Relaxed structures from a DFT study of interstitial H at the coincidence interface of Si-terminated NiSi2(111) with Ti-terminated TiN(111)

They can include metastable forms and reference structures, such as a clean host or a free molecule. Learned potentials proposed many of the starting structures, and made any amorphous part.

A periodic cell (HN36Ni35Si70Ti48), relaxed in r2SCAN with the first 45 atoms held:
190
Lattice="9.52 3.2978 0 -7.616 6.5957 0 0 0 25.4853" pbc="T T T"
N 3.16 1.16 19.832
N 0.298 1.735 19.925
N 5.089 3.35 19.925
N -3.524 4.99 19.925
N -2.553 2.259 19.969
N 7.909 2.808 19.999
N 2.236 3.923 19.963
N -0.642 4.45 19.999
N -6.387 5.575 19.963
N 4.115 6.116 19.999
N 1.256 6.656 20.042
N -1.602 7.174 19.963
Ti 4.713 1.685 20.968
Ti 1.928 2.243 20.968
Ti -4.779 6.147 20.968
Ti -0.06 0.109 21.111
Ti 3.859 4.474 21.111
Ti -1.936 5.493 21.111
Ti -0.968 2.774 21.222
Ti -3.791 3.374 21.222
Ti 6.621 3.927 21.222
Ti 0.981 4.978 21.207
Ti 2.846 7.258 21.207
Ti -0.061 7.733 21.207
Si 1.123 2.339 23.24
Si 5.199 2.334 23.24
Si -4.46 5.403 23.24
Si 2.999 5.609 23.225
Si -0.523 5.67 23.225
Si 1.291 8.69 23.225
Si -2.553 2.259 23.274
Ni 3.16 1.16 23.7
Ni -0.689 1.115 23.899
Ni -2.493 4.446 23.899
Ni 5.044 4.515 23.899
Ni 1.221 4.475 24.158
Ni 3.162 7.718 24.158
Ni -0.617 7.777 24.158
Si -0.659 3.339 24.746
Si 3.171 3.349 24.654
Si 6.956 3.378 24.746
Si -6.358 6.672 24.654
Si -2.567 6.651 24.654
Si 5.086 6.657 24.746
Si 1.256 6.656 24.872
Si 3.158 1.174 0.647
Si -0.655 1.169 0.754
Si -2.547 4.472 0.753
Si 5.058 4.479 0.754
Si 1.253 4.481 0.906
Si -0.645 7.771 0.905
Si 3.152 7.771 0.905
Ni -2.593 6.656 1.55
Ni -0.677 3.351 1.596
Ni 3.193 3.35 1.551
Ni 6.957 3.412 1.598
Ni -6.359 6.719 1.552
Ni 5.095 6.665 1.596
Ni 1.254 6.677 1.704
Si 5.069 2.26 2.35
Si -4.478 5.58 2.349
Si -2.555 2.28 2.412
Si 1.265 2.297 2.352
Si -0.674 5.566 2.363
Si 3.178 5.561 2.363
Si 1.257 8.902 2.366
Si -0.663 3.382 3.925
Si 3.184 3.377 3.894
Si 6.961 3.406 3.928
Si -6.364 6.723 3.897
Si -2.581 6.673 3.893
Si 5.073 6.686 3.925
Si 1.252 6.693 3.977
Ni 1.267 2.335 4.684
Ni 5.084 2.263 4.68
Ni -4.496 5.589 4.678
Ni -0.667 5.586 4.684
Ni 3.167 5.582 4.684
Ni 1.255 8.91 4.688
Ni -2.558 2.296 4.758
Si -0.619 1.209 5.468
Si 3.154 1.199 5.469
Si -2.578 4.522 5.466
Si 1.252 4.518 5.496
Si 5.047 4.464 5.462
Si -0.636 7.784 5.49
Si 3.141 7.787 5.489
Si 1.279 2.331 7.037
Si 5.05 2.276 7.032
Si -4.488 5.632 7.032
Si -0.66 5.624 7.029
Si 3.142 5.595 7.029
Si 1.271 8.911 7.033
Si -2.561 2.313 7.061
Ni -0.605 1.203 7.765
Ni 3.147 1.215 7.755
Ni 1.256 4.549 7.83
Ni 5.009 4.475 7.754
Ni -2.566 4.567 7.763
Ni -0.628 7.787 7.817
Ni 3.131 7.803 7.814
Si -0.658 3.413 8.486
Si 6.956 3.427 8.469
Si 5.066 6.706 8.472
Si 3.116 3.323 8.728
Si -6.281 6.732 8.726
Si 1.261 6.723 8.676
Si -2.627 6.785 8.71
Si -0.615 1.212 10.082
Si 4.997 4.487 10.067
Si -2.565 4.576 10.077
Si 1.255 4.545 10.187
Si -0.641 7.844 10.155
Si 3.165 7.823 10.168
Ni -0.713 3.455 10.718
Ni 6.977 3.486 10.699
Ni 5.1 6.654 10.699
Ni 3.06 3.468 11.099
Ni -6.382 6.635 11.094
Ni -2.51 6.79 11.07
Ni 1.296 6.758 11.052
Si -2.554 2.317 11.644
Si -0.621 5.696 11.554
Si 0.924 2.312 11.687
Si 5.186 2.634 11.7
Si -4.306 5.338 11.669
Si 3.258 5.678 11.681
Si 1.127 8.977 11.688
Si 3.142 1.216 11.777
H -0.679 4.474 12.98
Ti -0.944 2.823 13.732
Ti -3.877 3.365 13.697
Ti 6.681 3.856 13.688
Ti 0.96 5.028 13.714
Ti 2.794 7.211 13.746
Ti 0.005 7.698 13.731
Ti 0.01 0.076 13.848
Ti 3.792 4.421 13.819
Ti -1.927 5.559 13.796
Ti 4.74 1.657 13.889
Ti 1.93 2.272 13.905
Ti -4.802 6.145 13.898
N -1.286 1.159 14.931
N 6.361 2.239 14.949
N -2.257 3.887 14.92
N 5.396 4.992 14.893
N 1.559 0.638 15.031
N 3.514 2.804 15.02
N 0.62 3.378 14.982
N -5.117 4.443 14.951
N 2.533 5.566 14.956
N -0.321 6.077 14.967
N -3.201 6.62 15.018
N 1.551 8.299 14.967
Ti -2.559 2.245 16.137
Ti 3.162 1.159 16.223
Ti 0.284 1.71 16.202
Ti 7.908 2.799 16.173
Ti 5.086 3.365 16.181
Ti 2.219 3.918 16.206
Ti -0.647 4.444 16.185
Ti -3.508 4.979 16.184
Ti -6.373 5.545 16.201
Ti 4.118 6.11 16.165
Ti 1.259 6.652 16.194
Ti -1.59 7.191 16.192
N -0.04 0.052 17.461
N 4.772 1.711 17.451
N 1.877 2.274 17.453
N -0.982 2.807 17.461
N -3.818 3.345 17.453
N 6.658 3.913 17.457
N 3.806 4.478 17.454
N 0.94 5.014 17.468
N -1.903 5.535 17.456
N -4.778 6.081 17.452
N 2.834 7.198 17.466
N -0.007 7.743 17.465
Ti 1.557 0.604 18.689
Ti -1.287 1.158 18.743
Ti 6.364 2.258 18.734
Ti 3.484 2.825 18.688
Ti 0.606 3.383 18.737
Ti -2.233 3.904 18.741
Ti -5.106 4.429 18.735
Ti 5.378 5.01 18.738
Ti -3.172 6.641 18.686
Ti 2.519 5.566 18.767
Ti -0.321 6.105 18.768
Ti 1.567 8.295 18.769

A periodic cell (HN36Ni35Si70Ti48), relaxed in r2SCAN with the first 45 atoms held:
190
Lattice="9.52 3.2978 0 -7.616 6.5957 0 0 0 25.4853" pbc="T T T"
N 3.16 1.16 19.832
N 0.298 1.735 19.925
N 5.089 3.35 19.925
N -3.524 4.99 19.925
N -2.553 2.259 19.969
N 7.909 2.808 19.999
N 2.236 3.923 19.963
N -0.642 4.45 19.999
N -6.387 5.575 19.963
N 4.115 6.116 19.999
N 1.256 6.656 20.042
N -1.602 7.174 19.963
Ti 4.713 1.685 20.968
Ti 1.928 2.243 20.968
Ti -4.779 6.147 20.968
Ti -0.06 0.109 21.111
Ti 3.859 4.474 21.111
Ti -1.936 5.493 21.111
Ti -0.968 2.774 21.222
Ti -3.791 3.374 21.222
Ti 6.621 3.927 21.222
Ti 0.981 4.978 21.207
Ti 2.846 7.258 21.207
Ti -0.061 7.733 21.207
Si 1.123 2.339 23.24
Si 5.199 2.334 23.24
Si -4.46 5.403 23.24
Si 2.999 5.609 23.225
Si -0.523 5.67 23.225
Si 1.291 8.69 23.225
Si -2.553 2.259 23.274
Ni 3.16 1.16 23.7
Ni -0.689 1.115 23.899
Ni -2.493 4.446 23.899
Ni 5.044 4.515 23.899
Ni 1.221 4.475 24.158
Ni 3.162 7.718 24.158
Ni -0.617 7.777 24.158
Si -0.659 3.339 24.746
Si 3.171 3.349 24.654
Si 6.956 3.378 24.746
Si -6.358 6.672 24.654
Si -2.567 6.651 24.654
Si 5.086 6.657 24.746
Si 1.256 6.656 24.872
Si 3.16 1.178 0.647
Si -0.652 1.172 0.754
Si -2.545 4.476 0.753
Si 5.06 4.484 0.754
Si 1.255 4.485 0.906
Si -0.644 7.775 0.905
Si 3.153 7.776 0.904
Ni -0.674 3.355 1.597
Ni 3.196 3.355 1.551
Ni 6.96 3.416 1.597
Ni -6.355 6.724 1.554
Ni -2.592 6.659 1.552
Ni 5.095 6.671 1.595
Ni 1.255 6.682 1.702
Si 5.073 2.265 2.349
Si -2.554 2.287 2.408
Si 1.269 2.303 2.353
Si -4.476 5.585 2.353
Si -0.671 5.572 2.362
Si 3.18 5.567 2.362
Si 1.26 8.907 2.366
Si -0.658 3.392 3.925
Si 3.191 3.386 3.895
Si 6.968 3.417 3.926
Si -6.358 6.734 3.899
Si -2.577 6.682 3.895
Si 5.073 6.697 3.924
Si 1.255 6.703 3.975
Ni 1.274 2.346 4.686
Ni 5.094 2.273 4.679
Ni -4.493 5.598 4.686
Ni -0.662 5.597 4.682
Ni 3.168 5.592 4.681
Ni 1.262 8.92 4.688
Ni -2.559 2.311 4.75
Si -0.619 1.223 5.456
Si 3.165 1.212 5.468
Si -2.571 4.534 5.466
Si 1.256 4.53 5.5
Si 5.05 4.476 5.458
Si -0.628 7.793 5.493
Si 3.144 7.795 5.493
Si 1.288 2.345 7.04
Si 5.065 2.291 7.031
Si -4.481 5.646 7.04
Si -0.652 5.639 7.029
Si 3.143 5.608 7.028
Si 1.277 8.925 7.034
Si -2.563 2.332 7.054
Ni -0.609 1.225 7.745
Ni 5.01 4.492 7.748
Ni 3.165 1.235 7.752
Ni -2.553 4.583 7.761
Ni 1.26 4.564 7.836
Ni -0.614 7.799 7.823
Ni 3.132 7.811 7.821
Si -0.65 3.426 8.494
Si 6.956 3.44 8.457
Si 5.074 6.724 8.471
Si 3.121 3.341 8.735
Si 1.266 6.733 8.706
Si -6.285 6.752 8.682
Si -2.608 6.802 8.72
Si -0.638 1.238 10.057
Si 4.988 4.51 10.066
Si -2.538 4.595 10.067
Si 1.253 4.559 10.194
Si -0.63 7.835 10.176
Si 3.162 7.835 10.183
Ni -0.713 3.455 10.733
Ni 6.955 3.503 10.677
Ni 5.116 6.678 10.693
Ni -6.412 6.693 10.991
Ni 3.06 3.495 11.113
Ni -2.46 6.797 11.094
Ni 1.28 6.751 11.097
Si -2.552 2.322 11.64
Si 0.925 2.317 11.683
Si 5.18 2.645 11.694
Si -4.222 5.355 11.665
Si -0.618 5.575 11.667
Si 3.281 5.719 11.708
Si 1.091 9.008 11.651
Si 3.145 1.216 11.755
H -6.34 5.54 13.018
Ti -0.937 2.841 13.715
Ti 6.687 3.853 13.68
Ti 0.972 5.03 13.718
Ti 5.634 6.657 13.691
Ti 0.001 7.693 13.724
Ti 0.02 0.055 13.813
Ti 3.797 4.416 13.826
Ti -1.955 5.569 13.815
Ti 2.787 7.18 13.81
Ti 4.738 1.648 13.882
Ti 1.934 2.265 13.9
Ti -4.819 6.128 13.887
N -1.286 1.178 14.908
N 6.362 2.24 14.941
N -2.256 3.893 14.895
N 5.399 4.988 14.895
N 1.556 0.634 15.032
N 3.516 2.796 15.021
N 0.62 3.379 14.961
N -5.116 4.434 14.971
N 2.53 5.538 14.983
N -0.323 6.078 14.962
N -3.194 6.622 15.03
N 1.543 8.301 14.975
Ti -2.556 2.254 16.127
Ti 3.166 1.153 16.221
Ti 0.277 1.717 16.187
Ti 7.908 2.807 16.164
Ti 5.088 3.362 16.181
Ti 2.209 3.917 16.201
Ti -0.648 4.443 16.164
Ti -3.501 4.974 16.186
Ti -6.376 5.546 16.217
Ti 4.12 6.097 16.183
Ti 1.254 6.642 16.205
Ti -1.588 7.193 16.193
N -0.042 0.054 17.458
N 4.771 1.71 17.451
N 1.876 2.267 17.45
N -0.981 2.807 17.454
N -3.818 3.343 17.455
N 6.659 3.915 17.454
N 3.805 4.472 17.458
N 0.938 5.01 17.469
N -1.902 5.534 17.454
N -4.779 6.08 17.455
N 2.832 7.196 17.472
N -0.006 7.747 17.464
Ti 1.554 0.604 18.688
Ti -1.286 1.156 18.738
Ti 6.363 2.257 18.734
Ti 3.483 2.824 18.688
Ti 0.606 3.382 18.735
Ti -2.232 3.903 18.74
Ti -5.106 4.429 18.737
Ti 5.381 5.009 18.739
Ti -3.174 6.641 18.686
Ti 2.52 5.564 18.771
Ti -0.322 6.104 18.767
Ti 1.566 8.295 18.771

A slab (HN36Ni35Si70Ti48, net moment 6.4 μB), relaxed in r2SCAN with the first 45 atoms held:
190
Lattice="9.52 3.2978 0 -7.616 6.5957 0 0 0 36.29" pbc="T T F"
N 3.157 1.159 12.534
N 0.295 1.735 12.628
N 5.086 3.35 12.628
N -3.527 4.989 12.628
N -2.555 2.259 12.672
N 7.907 2.807 12.701
N 2.234 3.922 12.666
N -0.645 4.449 12.701
N -6.39 5.574 12.666
N 4.113 6.116 12.701
N 1.253 6.656 12.745
N -1.605 7.173 12.666
Ti 4.711 1.685 13.67
Ti 1.925 2.243 13.67
Ti -4.781 6.147 13.67
Ti -0.062 0.108 13.814
Ti 3.856 4.473 13.814
Ti -1.939 5.492 13.814
Ti -0.971 2.774 13.925
Ti -3.793 3.373 13.925
Ti 6.619 3.927 13.925
Ti 0.979 4.978 13.91
Ti 2.844 7.257 13.91
Ti -0.063 7.733 13.91
Si 1.121 2.339 15.942
Si 5.196 2.333 15.942
Si -4.462 5.402 15.942
Si 2.997 5.608 15.928
Si -0.526 5.669 15.928
Si 1.288 8.69 15.928
Si -2.555 2.259 15.977
Ni 3.157 1.159 16.403
Ni -0.691 1.114 16.601
Ni -2.496 4.445 16.601
Ni 5.042 4.515 16.601
Ni 1.219 4.474 16.86
Ni 3.159 7.717 16.86
Ni -0.619 7.776 16.86
Si -0.662 3.339 17.449
Si 3.169 3.348 17.356
Si 6.954 3.377 17.449
Si -6.36 6.671 17.356
Si -2.569 6.651 17.356
Si 5.083 6.656 17.449
Si 1.253 6.656 17.575
H 2.204 3.912 5.483
Ti -0.017 0.066 6.503
Ti 4.751 1.709 6.499
Ti 1.885 2.27 6.504
Ti -0.977 2.809 6.503
Ti -3.827 3.352 6.504
Ti 6.642 3.913 6.504
Ti 3.785 4.459 6.505
Ti 0.939 5.005 6.509
Ti -1.912 5.554 6.504
Ti -4.779 6.109 6.501
Ti 2.84 7.21 6.505
Ti -0.012 7.752 6.507
N 1.564 0.6 7.654
N -1.291 1.159 7.663
N 6.331 2.256 7.66
N 3.476 2.812 7.651
N 0.619 3.359 7.658
N -2.236 3.905 7.664
N -5.096 4.461 7.66
N 5.388 5.014 7.666
N 2.523 5.563 7.66
N -0.337 6.11 7.665
N -3.186 6.652 7.652
N 1.567 8.305 7.662
Ti 3.153 1.16 8.857
Ti 0.301 1.712 8.88
Ti -2.556 2.259 8.897
Ti 7.915 2.806 8.891
Ti 5.065 3.363 8.88
Ti 2.209 3.916 8.888
Ti -0.646 4.461 8.892
Ti -3.509 5.003 8.879
Ti -6.371 5.559 8.883
Ti 4.109 6.107 8.892
Ti 1.25 6.654 8.901
Ti -1.598 7.199 8.883
N 4.753 1.712 10.136
N 1.881 2.268 10.138
N -4.781 6.097 10.138
N -0.037 0.054 10.159
N -0.969 2.807 10.168
N -3.822 3.358 10.169
N 6.646 3.911 10.169
N 3.795 4.479 10.16
N 0.943 5.013 10.173
N -1.904 5.543 10.159
N 2.83 7.208 10.171
N -0.015 7.746 10.172
Ti 1.559 0.603 11.382
Ti 6.358 2.259 11.44
Ti 3.474 2.821 11.381
Ti 0.604 3.381 11.441
Ti -5.107 4.432 11.44
Ti -3.179 6.649 11.381
Ti -1.286 1.156 11.451
Ti -2.234 3.908 11.452
Ti 5.375 5.01 11.453
Ti 2.515 5.564 11.475
Ti -0.323 6.109 11.475
Ti 1.567 8.294 11.475
Si 3.158 1.159 18.835
Si -0.653 1.153 18.946
Si -2.546 4.459 18.946
Si 5.057 4.465 18.946
Si 1.252 4.466 19.095
Si -0.642 7.753 19.095
Si 3.151 7.751 19.095
Ni 3.187 3.333 19.738
Ni -2.591 6.642 19.739
Ni -6.356 6.694 19.739
Ni -0.673 3.335 19.787
Ni 6.957 3.389 19.788
Ni 5.092 6.649 19.787
Ni 1.253 6.656 19.906
Si 5.064 2.244 20.546
Si 1.264 2.269 20.545
Si -4.473 5.562 20.546
Si -2.555 2.259 20.596
Si -0.678 5.545 20.561
Si 3.18 5.538 20.561
Si 1.257 8.883 20.562
Si -0.66 3.346 22.116
Si 3.173 3.345 22.085
Si 6.96 3.374 22.117
Si -6.358 6.677 22.086
Si -2.574 6.651 22.086
Si 5.078 6.655 22.117
Si 1.254 6.657 22.182
Ni 5.068 2.248 22.885
Ni -2.556 2.26 22.933
Ni 1.259 2.273 22.885
Ni -0.675 5.549 22.891
Ni 3.176 5.541 22.891
Ni -4.473 5.557 22.886
Ni 1.256 8.88 22.892
Si -0.645 1.173 23.688
Si 3.155 1.161 23.671
Si 5.065 4.444 23.689
Si -2.572 4.46 23.689
Si 1.25 4.463 23.671
Si -0.649 7.754 23.671
Si 3.152 7.753 23.671
Si -2.557 2.26 25.247
Si 1.253 2.263 25.22
Si 5.06 2.256 25.22
Si -4.465 5.558 25.221
Si -0.662 5.555 25.227
Si 3.162 5.551 25.226
Si 1.253 8.864 25.227
Ni -0.646 1.166 26.017
Ni 3.155 1.16 26.001
Ni 5.06 4.449 26.017
Ni -2.565 4.461 26.018
Ni 1.249 4.461 26.001
Ni -0.65 7.756 26.001
Ni 3.153 7.753 26.001
Si -0.655 3.363 26.793
Si 3.152 3.357 26.79
Si 6.968 3.357 26.792
Si -6.363 6.654 26.79
Si -2.558 6.659 26.791
Si 1.25 6.656 26.789
Si 5.056 6.652 26.792
Si -0.647 1.158 28.379
Si 3.158 1.156 28.372
Si -2.557 4.456 28.38
Si 1.253 4.454 28.372
Si 5.062 4.451 28.379
Si -0.649 7.752 28.372
Si 3.158 7.751 28.372
Ni -0.651 3.357 29.076
Ni 3.155 3.354 29.074
Ni 6.968 3.354 29.075
Ni -6.36 6.651 29.074
Ni -2.554 6.656 29.074
Ni 1.254 6.653 29.072
Ni 5.06 6.651 29.075
Si -2.554 2.256 29.788
Si 1.254 2.256 29.789
Si 5.062 2.258 29.789
Si -4.457 5.554 29.789
Si -0.65 5.556 29.786
Si 3.156 5.553 29.785
Si 1.256 8.851 29.785

A slab (HN36Ni35Si70Ti48, net moment 6.4 μB), relaxed in r2SCAN with the first 45 atoms held:
190
Lattice="9.52 3.2978 0 -7.616 6.5957 0 0 0 36.29" pbc="T T F"
N 3.157 1.159 12.534
N 0.295 1.735 12.628
N 5.086 3.35 12.628
N -3.527 4.989 12.628
N -2.555 2.259 12.672
N 7.907 2.807 12.701
N 2.234 3.922 12.666
N -0.645 4.449 12.701
N -6.39 5.574 12.666
N 4.113 6.116 12.701
N 1.253 6.656 12.745
N -1.605 7.173 12.666
Ti 4.711 1.685 13.67
Ti 1.925 2.243 13.67
Ti -4.781 6.147 13.67
Ti -0.062 0.108 13.814
Ti 3.856 4.473 13.814
Ti -1.939 5.492 13.814
Ti -0.971 2.774 13.925
Ti -3.793 3.373 13.925
Ti 6.619 3.927 13.925
Ti 0.979 4.978 13.91
Ti 2.844 7.257 13.91
Ti -0.063 7.733 13.91
Si 1.121 2.339 15.942
Si 5.196 2.333 15.942
Si -4.462 5.402 15.942
Si 2.997 5.608 15.928
Si -0.526 5.669 15.928
Si 1.288 8.69 15.928
Si -2.555 2.259 15.977
Ni 3.157 1.159 16.403
Ni -0.691 1.114 16.601
Ni -2.496 4.445 16.601
Ni 5.042 4.515 16.601
Ni 1.219 4.474 16.86
Ni 3.159 7.717 16.86
Ni -0.619 7.776 16.86
Si -0.662 3.339 17.449
Si 3.169 3.348 17.356
Si 6.954 3.377 17.449
Si -6.36 6.671 17.356
Si -2.569 6.651 17.356
Si 5.083 6.656 17.449
Si 1.253 6.656 17.575
H -2.238 3.907 5.34
Ti -0.025 0.07 6.502
Ti 4.75 1.702 6.499
Ti 1.874 2.266 6.499
Ti -0.997 2.832 6.496
Ti -3.792 3.368 6.495
Ti 6.648 3.909 6.505
Ti 3.8 4.47 6.502
Ti 0.936 5.011 6.508
Ti -1.924 5.523 6.495
Ti -4.779 6.105 6.502
Ti 2.849 7.204 6.505
Ti -0.02 7.749 6.505
N 3.475 2.813 7.644
N -3.186 6.65 7.648
N 1.566 0.61 7.651
N -1.291 1.162 7.66
N 6.33 2.257 7.658
N 0.616 3.36 7.656
N -2.234 3.906 7.719
N -5.092 4.458 7.656
N 5.381 5.014 7.66
N 2.523 5.562 7.661
N -0.332 6.101 7.659
N 1.566 8.303 7.654
Ti 3.156 1.162 8.856
Ti 0.297 1.714 8.881
Ti -2.557 2.248 8.904
Ti 7.915 2.804 8.891
Ti 5.064 3.358 8.879
Ti 2.21 3.915 8.879
Ti -0.637 4.461 8.902
Ti -3.517 5.01 8.889
Ti -6.373 5.558 8.879
Ti 4.109 6.11 8.892
Ti 1.255 6.658 8.899
Ti -1.6 7.198 8.881
N 4.754 1.71 10.136
N 1.881 2.268 10.136
N -4.783 6.099 10.138
N -0.037 0.054 10.158
N -0.97 2.806 10.17
N -3.822 3.358 10.17
N 6.646 3.907 10.17
N 3.796 4.479 10.158
N 0.946 5.015 10.173
N -1.904 5.543 10.161
N 2.831 7.21 10.17
N -0.015 7.745 10.17
Ti 1.559 0.603 11.38
Ti 6.359 2.26 11.439
Ti 3.474 2.821 11.38
Ti 0.604 3.381 11.441
Ti -5.108 4.432 11.441
Ti -3.177 6.65 11.383
Ti -1.286 1.155 11.453
Ti -2.234 3.908 11.453
Ti 5.374 5.01 11.453
Ti 2.514 5.564 11.473
Ti -0.324 6.109 11.476
Ti 1.567 8.295 11.474
Si 3.158 1.159 18.835
Si -0.653 1.152 18.946
Si -2.546 4.458 18.946
Si 5.057 4.464 18.946
Si 1.252 4.466 19.095
Si -0.642 7.753 19.095
Si 3.151 7.751 19.095
Ni 3.188 3.333 19.738
Ni -2.591 6.642 19.739
Ni -6.356 6.694 19.739
Ni -0.673 3.334 19.787
Ni 6.957 3.389 19.788
Ni 5.093 6.648 19.787
Ni 1.253 6.656 19.906
Si 5.064 2.244 20.546
Si 1.264 2.268 20.545
Si -4.473 5.561 20.546
Si -2.555 2.259 20.596
Si -0.678 5.545 20.561
Si 3.18 5.538 20.561
Si 1.257 8.883 20.562
Si -0.66 3.346 22.116
Si 3.173 3.344 22.085
Si 6.96 3.374 22.117
Si -6.357 6.677 22.086
Si -2.574 6.65 22.086
Si 5.078 6.655 22.117
Si 1.254 6.657 22.182
Ni 5.068 2.247 22.885
Ni -2.555 2.26 22.933
Ni 1.259 2.272 22.885
Ni -0.675 5.548 22.891
Ni 3.177 5.541 22.891
Ni -4.473 5.557 22.886
Ni 1.257 8.88 22.892
Si -0.644 1.173 23.688
Si 3.155 1.16 23.671
Si 5.066 4.444 23.688
Si -2.572 4.459 23.689
Si 1.25 4.463 23.671
Si -0.649 7.754 23.671
Si 3.152 7.753 23.671
Si -2.557 2.259 25.247
Si 1.254 2.262 25.22
Si 5.061 2.256 25.22
Si -4.465 5.558 25.221
Si -0.662 5.555 25.226
Si 3.162 5.55 25.226
Si 1.253 8.864 25.227
Ni -0.646 1.165 26.017
Ni 3.155 1.16 26.001
Ni 5.06 4.449 26.017
Ni -2.565 4.461 26.017
Ni 1.249 4.46 26.001
Ni -0.65 7.755 26.001
Ni 3.153 7.752 26.001
Si -0.655 3.362 26.793
Si 3.152 3.356 26.79
Si 6.968 3.357 26.792
Si -6.362 6.654 26.79
Si -2.558 6.658 26.791
Si 1.25 6.655 26.789
Si 5.056 6.651 26.792
Si -0.647 1.157 28.379
Si 3.159 1.156 28.372
Si -2.556 4.455 28.38
Si 1.254 4.454 28.372
Si 5.063 4.45 28.379
Si -0.649 7.751 28.372
Si 3.158 7.75 28.372
Ni -0.65 3.357 29.076
Ni 3.156 3.353 29.074
Ni 6.968 3.354 29.075
Ni -6.36 6.65 29.074
Ni -2.554 6.655 29.074
Ni 1.254 6.652 29.072
Ni 5.06 6.651 29.075
Si -2.554 2.256 29.788
Si 1.254 2.255 29.789
Si 5.062 2.257 29.789
Si -4.457 5.553 29.789
Si -0.649 5.556 29.786
Si 3.156 5.552 29.785
Si 1.256 8.85 29.785
